Relaxed structures from a DFT study of a Si dangling bond (backed by two Si and one O) near the interface of Al2O3 on Si(001)

They can include metastable forms and reference structures, such as a clean host or a free molecule. Learned potentials proposed many of the starting structures, and made any amorphous part.

A reaction's end (Al54H4O93Si104), relaxed in r2SCAN:
255
Lattice="10.8885 0 0 0 10.8885 0 0.0498 0.3116 31.9149" pbc="T T T"
O 1.449 4.236 0.04
O 4.033 7.089 0.11
Si 8.37 2.577 0.547
Si 0.238 5.292 0.527
Si 5.106 5.917 0.532
Si 6.004 10.426 0.492
Si 7.736 8.758 0.638
Si 10.697 0.437 0.678
Si 2.562 3.183 0.696
Si 3.042 8.251 0.718
Si 6.866 1.334 1.839
Si 1.382 6.957 1.809
Si 6.805 6.969 1.84
Si 9.564 4.163 1.875
Si 9.494 9.693 1.88
Si 1.431 1.545 1.959
Si 4.106 4.336 1.981
Si 4.312 9.676 2.001
Si 2.841 0.151 3.236
Si 5.515 2.835 3.153
Si 8.205 5.587 3.164
Si 0.033 8.311 3.174
Si 8.206 0.132 3.347
Si 0.007 2.853 3.323
Si 2.709 5.654 3.312
Si 5.543 8.265 3.374
Si 6.856 4.212 4.546
Si 4.155 1.534 4.602
Si 1.383 4.243 4.645
Si 9.558 6.954 4.565
Si 1.416 9.67 4.554
Si 9.565 1.497 4.683
Si 4.108 6.953 4.674
Si 6.882 9.638 4.709
Si 0.07 0.123 5.968
Si 5.49 0.153 5.992
Si 2.771 2.872 5.971
Si 8.192 2.885 5.981
Si 0.021 5.609 5.976
Si 5.493 5.556 5.954
Si 2.749 8.331 5.981
Si 8.246 8.28 6.019
Si 1.412 1.496 7.338
Si 4.134 4.221 7.331
Si 9.558 4.24 7.343
Si 6.849 6.917 7.343
Si 1.401 6.96 7.343
Si 4.113 9.675 7.345
Si 9.607 9.664 7.349
Si 6.85 1.514 7.357
Si 2.755 0.131 8.71
Si 8.232 0.14 8.699
Si 0.03 2.857 8.693
Si 5.48 2.876 8.704
Si 2.778 5.585 8.688
Si 8.211 5.583 8.722
Si 0.062 8.32 8.714
Si 5.483 8.299 8.692
Si 4.122 1.496 10.037
Si 1.398 4.228 10.038
Si 6.86 9.662 10.049
Si 9.568 1.501 10.097
Si 6.852 4.219 10.077
Si 4.137 6.931 10.075
Si 9.577 6.976 10.055
Si 1.398 9.669 10.102
Si 5.514 0.169 11.384
Si 2.737 2.828 11.376
Si 0.046 5.612 11.39
Si 2.765 8.286 11.43
Si 8.216 8.312 11.435
Si 0.026 0.13 11.483
Si 8.178 2.85 11.458
Si 5.536 5.598 11.45
Si 4.162 4.138 12.681
Si 9.536 4.291 12.729
Si 4.178 9.669 12.7
Si 1.401 1.509 12.818
Si 1.394 6.934 12.804
Si 6.825 1.476 12.857
Si 6.926 6.944 12.853
Si 9.513 9.674 12.861
Si 2.83 5.483 13.999
Si 10.847 2.944 14.063
Si 5.567 8.415 14.099
Si 2.85 10.982 14.082
Si 5.442 2.859 14.187
Si 10.857 8.254 14.179
Si 8.147 0.145 14.292
Si 8.236 5.538 14.263
Si 4.447 6.7 15.155
Si 1.446 4.195 15.38
Si 1.315 9.765 15.365
Si 9.44 1.719 15.521
Si 4.083 1.466 15.572
Si 6.702 4.267 15.589
H 3.249 7.745 15.559
Si 9.57 6.928 15.693
Si 6.772 9.673 15.74
Si 0.38 0.685 16.439
Si 2.149 2.288 16.589
Si 0.49 5.798 16.765
Si 2.433 8.326 16.765
Si 7.877 2.774 17.039
Si 5.599 5.852 16.955
Si 5.578 0.424 17.106
Si 7.978 8.095 17.057
O 1.532 7.035 17.184
O 6.896 6.889 17.338
O 6.941 1.384 17.52
O 3.589 8.716 17.781
H 0.101 0.321 17.856
O 0.435 5.029 18.21
O 2.21 2.341 18.253
O 8.547 8.768 18.408
O 8.247 3.358 18.477
O 5.178 0.354 18.743
O 1.503 10.005 19.232
Al 1.614 0.838 19.288
Al 1.075 3.617 19.256
Al 7.021 0.886 19.413
Al 3.767 8.249 19.448
O 8.782 0.616 19.61
O 2.515 4.665 19.586
O 5.468 7.645 19.566
O 0.347 2.043 19.684
O 5.461 4.683 19.828
Al 1.181 6.038 19.758
O 7.94 5.625 19.865
Al 8.656 9.647 19.944
Al 6.275 6.168 19.976
O 2.27 7.47 19.982
Al 7.601 3.789 20.146
O 10.713 7.202 20.101
O 6.576 2.284 20.33
O 6.909 10.166 20.333
Al 0.872 8.777 20.351
Al 4.443 11.071 20.434
O 2.887 1.012 20.521
Al 9.828 1.612 20.632
Al 3.93 4.418 20.553
O 0.299 4.669 20.582
Al 9.134 6.641 20.706
O 4.291 9.373 20.716
O 10.194 9.636 20.799
Al 6.048 8.689 20.99
O 8.101 8.121 21.095
O 9.066 3.143 21.159
O 4.14 3.025 21.611
O 6.106 6.649 21.746
O 5.222 0.723 21.943
O 10.619 0.936 22.045
O 3.424 5.492 21.982
Al 2.828 1.893 22.06
Al 5.853 2.495 22.07
O 6.93 4.061 22.055
Al 10.44 4.441 22.145
O 1.4 9.213 22.101
O 9.095 5.699 22.236
O 1.542 3.103 22.379
Al 10.661 10.038 22.515
Al 4.664 6.471 22.729
O 6.235 9.136 22.754
O 7.372 1.669 22.911
Al 8.226 8.45 22.898
Al 6.68 10.929 22.916
Al 8.332 3.119 22.968
Al 2.19 4.641 22.96
O 0.736 5.604 23.049
Al 7.237 5.579 23.092
O 10.016 8.305 23.176
O 2.189 0.882 23.335
O 3.995 7.961 23.263
O 8.371 10.223 23.254
O 10.079 3.174 23.441
Al 2.444 8.771 23.407
Al 0.443 1.816 23.505
Al 10.92 6.989 23.944
O 5.297 2.732 23.963
O 5.502 5.573 23.962
O 7.667 7.149 23.956
O 10.773 10.815 24.245
O 7.961 4.349 24.306
Al 4.996 9.175 24.282
O 3.007 4.136 24.418
O 5.749 10.827 24.511
O 1.479 7.842 24.57
Al 4.767 4.213 24.699
O 3.216 9.754 24.73
Al 9.156 10.487 24.84
Al 2.157 0.445 25.089
Al 5.088 1.425 25.09
O 1.053 2.064 25.29
O 10.264 6.157 25.353
Al 8.882 5.061 25.59
Al 7.414 7.678 25.647
O 5.725 8.285 25.648
O 3.458 1.578 25.7
O 8.567 9.049 25.698
Al 2.329 3.167 25.846
O 8.576 0.614 26.186
Al 2.019 8.445 26.192
O 7.732 6.096 26.444
O 1.449 10.225 26.438
O 4.508 4.349 26.478
O 1.861 4.916 26.543
O 5.891 2.024 26.56
O 9.884 4.223 26.809
O 3.484 7.439 26.757
Al 0.294 5.747 26.91
Al 3.402 5.706 27.057
Al 7.37 1.375 27.175
O 0.815 7.524 27.176
Al 5.198 8.111 27.418
Al 8.241 9.755 27.363
O 2.747 2.897 27.731
Al 4.74 2.869 27.674
O 7.266 8.289 27.679
Al 0.422 10.862 27.745
Al 9.687 2.98 27.994
O 9.95 9.724 27.958
O 7.975 2.652 28.177
Al 7.628 6.589 28.171
O 7.064 10.89 28.212
O 10.629 1.521 28.335
O 5.669 6.545 28.265
O 4.693 9.428 28.377
O 9.452 6.886 28.525
Al 10.658 8.132 28.478
O 0.529 5.228 28.678
O 4.444 1.357 28.77
O 3.329 5.282 28.841
Al 2.715 1.544 28.945
Al 1.92 4.196 28.869
O 1.812 10.942 28.933
O 5.613 3.78 28.952
Al 5.465 10.756 29.117
O 7.973 5.226 29.296
Al 5.013 5.402 29.415
Al 7.295 3.639 29.529
Al 9.826 5.41 29.617
O 9.918 3.516 29.683
O 1.658 2.695 29.891
O 0.581 8.58 29.882
Al 10.862 2.076 30.18
Al 1.414 9.942 30.375
O 5.71 10.916 30.837
O 0.402 0.429 31.03
O 5.531 5.553 31.035
O 7.541 3.158 31.152
O 10.301 6.016 31.167
H 8.204 8.691 31.168
H 3.428 2.868 31.534
O 2.63 9.617 31.506
O 9.79 1.984 31.883

A reaction's end (Al54H4O93Si104), relaxed in r2SCAN:
255
Lattice="10.8885 0 0 0 10.8885 0 0.0498 0.3116 31.9149" pbc="T T T"
O 1.451 4.254 0.024
O 4.033 7.101 0.102
Si 8.367 2.584 0.547
Si 0.236 5.303 0.52
Si 5.104 5.928 0.529
Si 6.001 10.439 0.491
Si 7.732 8.773 0.633
Si 10.693 0.443 0.681
Si 2.561 3.199 0.688
Si 3.042 8.263 0.709
Si 6.861 1.347 1.839
Si 1.379 6.972 1.8
Si 6.802 6.984 1.833
Si 1.429 1.56 1.95
Si 9.563 4.174 1.868
Si 9.488 9.704 1.881
Si 4.099 4.352 1.978
Si 4.309 9.689 1.995
Si 5.51 2.852 3.146
Si 2.84 0.169 3.227
Si 8.204 5.603 3.154
Si 0.031 8.324 3.167
Si 8.202 0.147 3.345
Si 0.005 2.867 3.316
Si 2.703 5.672 3.306
Si 5.54 8.28 3.368
Si 6.851 4.233 4.533
Si 1.413 9.688 4.542
Si 4.152 1.552 4.594
Si 1.379 4.261 4.638
Si 9.554 6.971 4.556
Si 9.562 1.514 4.677
Si 4.102 6.973 4.667
Si 6.876 9.655 4.704
Si 5.49 5.576 5.942
Si 0.069 0.14 5.957
Si 5.485 0.174 5.985
Si 2.768 2.891 5.962
Si 8.186 2.908 5.967
Si 0.017 5.628 5.967
Si 8.244 8.298 6.01
Si 2.744 8.353 5.972
Si 1.41 1.514 7.327
Si 6.846 1.541 7.345
Si 4.132 4.244 7.319
Si 9.549 4.262 7.329
Si 6.843 6.938 7.331
Si 1.395 6.984 7.333
Si 4.106 9.7 7.337
Si 9.607 9.684 7.337
Si 2.751 0.154 8.706
Si 8.235 0.17 8.678
Si 0.022 2.879 8.67
Si 5.474 2.899 8.695
Si 2.778 5.613 8.671
Si 8.203 5.606 8.71
Si 0.056 8.342 8.709
Si 5.48 8.325 8.679
Si 4.117 1.522 10.034
Si 1.39 4.252 10.003
Si 9.565 6.998 10.047
Si 6.862 9.698 10.021
Si 9.572 1.524 10.082
Si 6.844 4.245 10.065
Si 4.132 6.961 10.063
Si 1.395 9.69 10.097
Si 5.521 0.192 11.369
Si 2.716 2.862 11.354
Si 8.179 2.875 11.436
Si 0.051 5.631 11.361
Si 5.529 5.628 11.436
Si 2.765 8.313 11.428
Si 8.205 8.353 11.415
Si 0.026 0.157 11.476
Si 4.116 4.195 12.654
Si 9.549 4.305 12.699
Si 4.191 9.698 12.69
Si 1.404 1.535 12.811
Si 6.832 1.507 12.839
Si 1.383 6.948 12.786
Si 6.896 7.008 12.829
Si 9.513 9.697 12.849
Si 2.827 5.539 14.017
Si 5.397 2.881 14.117
Si 10.853 2.968 14.059
Si 5.506 8.399 14.128
Si 2.875 11.021 14.067
Si 8.301 5.64 14.181
Si 10.883 8.297 14.158
Si 8.124 0.144 14.282
Si 6.51 4.588 15.262
Si 4.199 6.901 15.317
Si 1.455 4.199 15.37
Si 1.473 9.665 15.354
Si 9.55 1.607 15.494
Si 4.124 1.497 15.591
Si 9.609 6.972 15.685
Si 6.755 9.664 15.727
H 7.274 3.387 16.245
Si 0.506 0.582 16.411
Si 2.168 2.292 16.586
Si 2.696 8.119 16.604
Si 0.523 5.815 16.755
Si 5.611 5.887 16.921
Si 7.991 8.114 17.044
Si 5.595 0.394 17.133
Si 8.126 2.499 17.187
O 1.567 7.03 17.167
O 6.899 6.916 17.325
O 7.022 1.276 17.591
H 0.147 0.316 17.834
O 3.586 8.74 17.794
O 2.175 2.359 18.249
O 0.423 5.041 18.197
O 8.552 8.783 18.398
O 8.375 3.29 18.529
O 5.176 0.357 18.77
Al 1.596 0.852 19.289
Al 1.024 3.628 19.254
O 1.492 10.029 19.283
Al 3.741 8.248 19.441
Al 7 0.833 19.487
O 2.465 4.657 19.624
O 5.446 7.619 19.584
O 8.771 0.592 19.652
O 0.32 2.045 19.688
O 5.399 4.687 19.818
Al 1.154 6.048 19.75
O 7.926 5.58 19.87
Al 6.257 6.138 19.991
O 2.252 7.467 19.997
Al 8.659 9.606 19.961
O 10.694 7.211 20.097
Al 7.652 3.756 20.187
O 6.586 2.289 20.33
Al 0.867 8.777 20.36
O 6.912 10.118 20.354
Al 4.395 11.064 20.448
O 2.863 1.04 20.53
Al 3.892 4.418 20.57
O 0.217 4.692 20.561
Al 9.831 1.58 20.661
Al 9.143 6.588 20.714
O 4.272 9.365 20.721
O 10.186 9.626 20.826
Al 6.018 8.664 20.999
O 8.112 8.077 21.097
O 9.081 3.11 21.207
O 4.12 3.025 21.635
O 6.107 6.628 21.759
O 5.236 0.712 21.921
O 3.413 5.495 22.002
O 10.633 0.922 22.066
Al 2.77 1.93 22.06
Al 5.842 2.489 22.075
O 6.931 4.046 22.061
O 1.396 9.208 22.123
Al 10.461 4.397 22.164
O 9.09 5.662 22.254
O 1.49 3.15 22.355
Al 10.659 10.024 22.532
Al 4.665 6.458 22.742
O 6.221 9.12 22.757
O 7.367 1.655 22.919
Al 8.229 8.428 22.892
Al 6.675 10.913 22.911
Al 8.327 3.104 23.001
Al 2.183 4.653 22.979
O 0.727 5.605 23.059
Al 7.238 5.564 23.099
O 10.014 8.3 23.198
O 3.993 7.944 23.281
O 8.361 10.203 23.252
O 2.168 0.928 23.357
Al 2.444 8.756 23.417
O 10.069 3.149 23.492
Al 0.407 1.778 23.562
O 5.298 2.722 23.967
O 5.498 5.558 23.974
Al 10.917 6.984 23.96
O 7.664 7.137 23.96
O 7.946 4.337 24.325
Al 4.994 9.169 24.282
O 10.748 10.821 24.263
O 2.998 4.108 24.42
O 5.752 10.82 24.511
O 1.479 7.835 24.587
Al 4.759 4.199 24.705
O 3.223 9.772 24.704
Al 9.13 10.476 24.844
Al 2.177 0.443 25.104
Al 5.094 1.418 25.095
O 1.047 2.044 25.337
O 10.257 6.152 25.364
Al 8.875 5.056 25.599
Al 7.404 7.67 25.648
O 3.468 1.577 25.719
O 5.717 8.28 25.655
O 8.554 9.04 25.708
Al 2.322 3.164 25.865
O 8.564 0.606 26.191
Al 2.004 8.427 26.214
O 1.456 10.211 26.439
O 4.494 4.34 26.483
O 1.855 4.919 26.536
O 7.724 6.093 26.451
O 5.891 2.021 26.566
O 9.878 4.221 26.818
O 3.476 7.436 26.767
Al 0.288 5.738 26.918
Al 3.394 5.7 27.066
Al 7.366 1.37 27.183
O 0.804 7.514 27.192
Al 5.193 8.107 27.425
Al 8.232 9.748 27.371
O 2.734 2.9 27.746
Al 4.73 2.861 27.676
O 7.255 8.286 27.694
Al 0.417 10.861 27.736
Al 9.682 2.975 27.999
O 9.946 9.72 27.958
O 7.971 2.647 28.182
Al 7.62 6.585 28.176
O 7.057 10.886 28.22
O 10.621 1.515 28.339
O 5.659 6.537 28.265
O 4.685 9.424 28.382
O 9.443 6.881 28.531
Al 10.647 8.129 28.49
O 0.525 5.22 28.685
O 4.433 1.351 28.77
Al 1.914 4.191 28.899
O 3.32 5.279 28.851
O 1.8 10.938 28.931
Al 2.705 1.539 28.951
O 5.603 3.774 28.956
Al 5.456 10.753 29.12
O 7.964 5.221 29.298
Al 5.006 5.397 29.419
Al 7.285 3.635 29.531
Al 9.817 5.406 29.618
O 9.912 3.513 29.687
O 1.65 2.684 29.907
O 0.569 8.576 29.895
Al 10.851 2.069 30.183
Al 1.403 9.942 30.375
O 5.704 10.926 30.837
O 0.39 0.425 31.032
O 5.528 5.557 31.036
O 7.534 3.159 31.153
O 10.292 6.022 31.164
H 8.202 8.71 31.163
H 3.435 2.89 31.527
O 2.631 9.628 31.495
O 9.785 1.988 31.883

A reaction's end (Al54H4O93Si104), relaxed in r2SCAN:
255
Lattice="10.8885 0 0 0 10.8885 0 0.0498 0.3116 31.9149" pbc="T T T"
O 1.418 4.207 0.057
O 4 7.067 0.112
Si 8.345 2.566 0.538
Si 0.214 5.273 0.533
Si 5.079 5.899 0.53
Si 5.98 10.411 0.489
Si 7.706 8.736 0.638
Si 10.674 0.433 0.667
Si 2.534 3.155 0.709
Si 3.014 8.232 0.722
Si 6.844 1.317 1.836
Si 1.357 6.936 1.817
Si 6.773 6.949 1.845
Si 9.535 4.144 1.877
Si 9.471 9.675 1.868
Si 1.399 1.522 1.972
Si 4.081 4.314 1.982
Si 4.288 9.655 2.002
Si 2.81 0.121 3.24
Si 5.486 2.807 3.155
Si 8.171 5.56 3.168
Si 10.888 8.287 3.175
Si 8.18 0.106 3.344
Si 10.86 2.829 3.329
Si 2.682 5.627 3.318
Si 5.51 8.24 3.379
Si 4.125 1.504 4.605
Si 6.826 4.182 4.551
Si 9.525 6.925 4.567
Si 1.385 9.638 4.559
Si 9.534 1.466 4.689
Si 1.353 4.214 4.651
Si 4.077 6.925 4.684
Si 6.853 9.61 4.71
Si 0.038 0.087 5.975
Si 5.456 0.119 5.997
Si 2.737 2.836 5.977
Si 8.159 2.85 5.99
Si 5.462 5.522 5.96
Si 10.874 5.576 5.981
Si 8.21 8.243 6.023
Si 2.712 8.298 5.992
Si 1.381 1.456 7.347
Si 4.104 4.183 7.335
Si 6.817 1.476 7.364
Si 9.527 4.202 7.353
Si 1.362 6.924 7.353
Si 6.815 6.878 7.354
Si 4.077 9.643 7.356
Si 9.574 9.622 7.351
Si 2.718 0.093 8.732
Si 8.198 0.094 8.7
Si 5.442 2.831 8.713
Si 10.887 2.814 8.703
Si 2.744 5.545 8.686
Si 8.174 5.536 8.735
Si 0.015 8.276 8.728
Si 5.443 8.259 8.701
Si 1.38 4.18 10.039
Si 9.535 1.446 10.101
Si 4.089 1.459 10.062
Si 6.814 4.166 10.088
Si 4.09 6.89 10.082
Si 9.534 6.927 10.076
Si 1.354 9.622 10.115
Si 6.827 9.618 10.053
Si 5.483 0.115 11.394
Si 2.709 2.796 11.41
Si 0.028 5.557 11.384
Si 5.491 5.553 11.449
Si 2.713 8.236 11.447
Si 8.139 2.782 11.462
Si 8.159 8.261 11.455
Si 10.874 10.969 11.501
Si 4.125 4.126 12.723
Si 9.534 4.209 12.699
Si 4.133 9.625 12.701
Si 1.371 1.458 12.832
Si 1.344 6.873 12.828
Si 6.793 1.407 12.879
Si 6.848 6.898 12.867
Si 9.465 9.616 12.876
Si 10.806 2.869 14.077
Si 2.784 5.448 14.063
Si 2.812 10.928 14.088
Si 5.399 2.792 14.195
Si 8.254 5.477 14.207
Si 10.806 8.208 14.203
Si 5.436 8.333 14.156
Si 8.094 10.936 14.336
Si 1.387 4.132 15.399
Si 4.049 6.898 15.391
H 6.829 6.874 15.382
Si 1.368 9.618 15.385
Si 9.47 1.571 15.544
Si 6.847 4.066 15.549
Si 4.059 1.407 15.594
Si 9.518 6.857 15.725
Si 6.684 9.576 15.802
Si 6.021 6.074 16.365
Si 0.425 0.545 16.466
Si 2.124 2.235 16.604
Si 2.57 8.114 16.687
Si 0.452 5.755 16.788
Si 5.561 0.385 17.148
Si 7.964 2.648 17.075
Si 7.931 8.022 17.164
O 1.478 6.987 17.252
O 6.949 1.331 17.55
O 6.844 6.75 17.685
O 3.514 8.764 17.805
H 0.092 0.249 17.886
O 0.341 4.983 18.22
O 2.201 2.34 18.259
O 8.305 3.338 18.467
O 8.514 8.752 18.468
O 5.166 0.354 18.783
Al 1.623 0.868 19.326
Al 1.059 3.638 19.262
O 1.536 10.043 19.305
Al 7.001 0.892 19.458
O 2.499 4.712 19.509
O 5.417 7.77 19.526
Al 3.707 8.35 19.475
O 8.765 0.625 19.642
O 5.382 4.849 19.568
O 0.338 2.061 19.688
Al 1.173 6.077 19.725
Al 6.316 6.279 19.661
O 7.966 5.64 19.853
O 2.253 7.501 20.014
Al 8.644 9.661 20
Al 7.667 3.821 20.137
O 10.701 7.232 20.084
O 6.577 2.355 20.289
Al 0.87 8.799 20.374
O 6.895 10.187 20.396
Al 4.422 0.204 20.471
O 2.897 1.078 20.539
Al 3.946 4.51 20.455
Al 9.833 1.621 20.646
O 0.331 4.709 20.6
Al 9.137 6.667 20.709
O 4.249 9.411 20.795
O 10.201 9.672 20.819
Al 6.013 8.67 21.021
O 8.13 8.149 21.112
O 9.088 3.165 21.155
O 4.171 3.119 21.538
O 6.096 6.72 21.63
O 5.221 0.793 21.941
O 3.425 5.548 21.915
Al 5.862 2.558 22.035
O 6.938 4.114 21.998
O 10.631 0.97 22.062
Al 2.874 1.977 22.061
O 1.4 9.235 22.123
Al 10.47 4.49 22.158
O 9.105 5.723 22.232
O 1.564 3.162 22.371
Al 10.678 10.072 22.533
Al 4.683 6.515 22.646
O 6.242 9.17 22.77
O 7.379 1.717 22.875
Al 8.347 3.161 22.948
Al 2.214 4.71 22.924
Al 8.234 8.492 22.906
Al 6.688 10.969 22.896
Al 7.244 5.622 23.038
O 0.752 5.658 23.052
O 10.02 8.343 23.197
O 8.383 10.268 23.249
O 2.213 0.952 23.323
O 4.009 7.973 23.271
O 10.094 3.22 23.438
Al 2.464 8.79 23.408
Al 0.474 1.872 23.494
O 5.292 2.78 23.925
O 5.513 5.608 23.882
O 7.664 7.176 23.937
Al 0.045 7.032 23.956
O 7.954 4.384 24.274
Al 5.01 9.209 24.274
O 10.797 10.836 24.259
O 3.018 4.199 24.391
O 5.765 10.871 24.498
O 1.494 7.875 24.581
Al 4.779 4.27 24.662
O 3.235 9.801 24.702
Al 9.171 10.514 24.837
Al 2.17 0.478 25.07
Al 5.098 1.472 25.058
O 1.065 2.106 25.279
O 10.264 6.182 25.348
Al 8.879 5.083 25.568
Al 7.414 7.699 25.631
O 5.73 8.317 25.647
O 3.472 1.623 25.678
O 8.565 9.072 25.686
Al 2.347 3.207 25.818
O 8.585 0.635 26.184
Al 2.022 8.468 26.203
O 4.515 4.387 26.447
O 7.73 6.117 26.429
O 1.474 10.253 26.436
O 5.903 2.061 26.533
O 1.863 4.938 26.539
O 9.875 4.242 26.795
O 3.49 7.468 26.754
Al 0.289 5.766 26.903
Al 3.407 5.734 27.042
Al 7.368 1.395 27.161
O 0.816 7.542 27.176
Al 5.206 8.135 27.414
Al 8.243 9.777 27.351
Al 4.743 2.892 27.646
O 2.764 2.921 27.712
O 7.273 8.31 27.677
Al 0.431 10.881 27.736
O 9.955 9.744 27.942
Al 9.686 2.996 27.981
O 7.976 2.665 28.169
Al 7.63 6.606 28.16
O 7.06 10.911 28.199
O 10.636 1.539 28.321
O 5.675 6.566 28.26
O 4.692 9.444 28.378
O 9.453 6.899 28.519
Al 10.653 8.151 28.472
O 4.453 1.376 28.75
O 0.524 5.238 28.667
Al 1.924 4.214 28.836
O 3.33 5.305 28.823
Al 2.724 1.565 28.927
O 5.613 3.8 28.93
O 1.818 10.962 28.933
Al 5.465 10.774 29.108
O 7.971 5.24 29.287
Al 5.012 5.418 29.402
Al 7.292 3.652 29.518
Al 9.824 5.42 29.61
O 9.914 3.526 29.676
O 1.662 2.716 29.866
O 0.569 8.602 29.878
Al 10.869 2.092 30.165
Al 1.413 9.958 30.37
O 5.693 10.918 30.835
O 0.402 0.447 31.022
O 5.513 5.548 31.03
O 7.523 3.161 31.142
O 10.294 6.012 31.168
H 8.167 8.661 31.169
H 3.393 2.828 31.549
O 2.607 9.608 31.517
O 9.767 1.979 31.876
